Relaxed structures: Al0.875Ga0.125Sb/In0.875Ga0.125As0.875Sb0.125 on GaSb(001)

Each layer is strained to the substrate's lattice, and an alloy is one quasirandom cell.

A superlattice of the two layers (Al21As20Ga6In21Sb28), relaxed in r2SCAN:
96
Lattice="8.6394 0 0 0 8.6394 0 0 0 36.8061" pbc="T T T"
Al 0.004 0.008 0.744
Al 0.026 4.309 0.736
Al 4.327 0.128 0.852
Ga 4.3 4.212 0.904
Sb 2.137 0.026 2.343
Sb 6.514 0.023 2.343
Sb 6.519 4.294 2.333
Sb 2.124 4.288 2.377
Al 2.13 2.146 3.935
Al 6.514 2.16 3.912
Al 2.16 6.487 3.872
Al 6.484 6.477 3.86
Sb 4.329 2.155 5.435
Sb 4.324 6.479 5.417
Sb 8.638 6.481 5.425
Sb 8.633 2.155 5.497
Al 4.322 4.323 6.977
Al 8.638 4.337 6.999
Al 4.324 8.631 6.985
Al 8.635 8.618 7.008
Sb 2.164 4.321 8.53
Sb 6.475 4.328 8.537
Sb 2.164 8.633 8.542
Sb 6.474 8.625 8.548
Al 2.155 2.164 10.084
Al 6.479 2.161 10.081
Al 2.155 6.47 10.085
Ga 6.474 6.472 10.083
Sb 4.32 2.163 11.625
Sb 8.633 2.165 11.638
Sb 4.325 6.472 11.614
Sb 8.624 6.469 11.628
Ga 4.33 4.325 13.147
Al 8.617 4.322 13.2
Al 4.319 8.631 13.159
Al 8.631 8.633 13.172
Sb 2.191 4.329 14.687
Sb 6.434 4.325 14.745
Sb 2.164 8.623 14.706
Sb 6.466 8.629 14.714
Al 2.197 2.167 16.221
Al 6.427 2.14 16.268
Al 2.179 6.466 16.265
Al 6.442 6.495 16.3
Sb 0.011 2.19 17.682
Sb 0.006 6.448 17.766
Sb 4.29 2.095 17.853
Sb 4.293 6.543 17.876
In 0.094 0.041 19.409
Ga 4.214 0.008 19.465
In 8.632 4.275 19.512
In 4.321 4.31 19.563
As 2.229 0.036 20.949
Sb 6.407 0.041 20.946
As 2.134 4.29 21.038
As 6.501 4.266 21.06
In 6.583 6.416 22.541
In 2.094 6.5 22.461
In 2.171 2.149 22.583
In 6.472 2.21 22.709
As 0.037 6.479 24.108
Sb 4.315 6.47 24.107
As 0.043 2.165 24.167
As 4.278 2.175 24.186
In 4.295 0.058 25.739
In 0.042 4.346 25.687
In 0.028 8.62 25.661
In 4.286 4.268 25.765
As 6.498 0.015 27.168
As 6.489 4.31 27.199
As 2.158 4.419 27.291
As 2.144 8.552 27.262
In 6.468 2.144 28.706
In 2.166 2.161 28.679
Ga 2.174 6.492 28.676
In 6.459 6.501 28.683
As 0.012 2.179 30.145
As 0.11 6.469 30.059
As 4.204 6.564 30.142
As 4.298 2.083 30.23
In 0.029 4.334 31.628
In 0.107 8.632 31.563
Ga 4.205 8.624 31.571
In 4.294 4.347 31.655
As 2.248 0.017 33.089
As 6.497 4.317 33.128
Sb 6.392 8.623 33.053
As 2.147 4.309 33.178
In 2.119 6.501 34.62
In 2.184 2.146 34.686
In 6.47 2.22 34.722
In 6.558 6.399 34.7
As 0.016 2.155 36.233
As 4.317 2.185 36.274
As 0.038 6.482 36.258
Sb 4.314 6.46 36.316
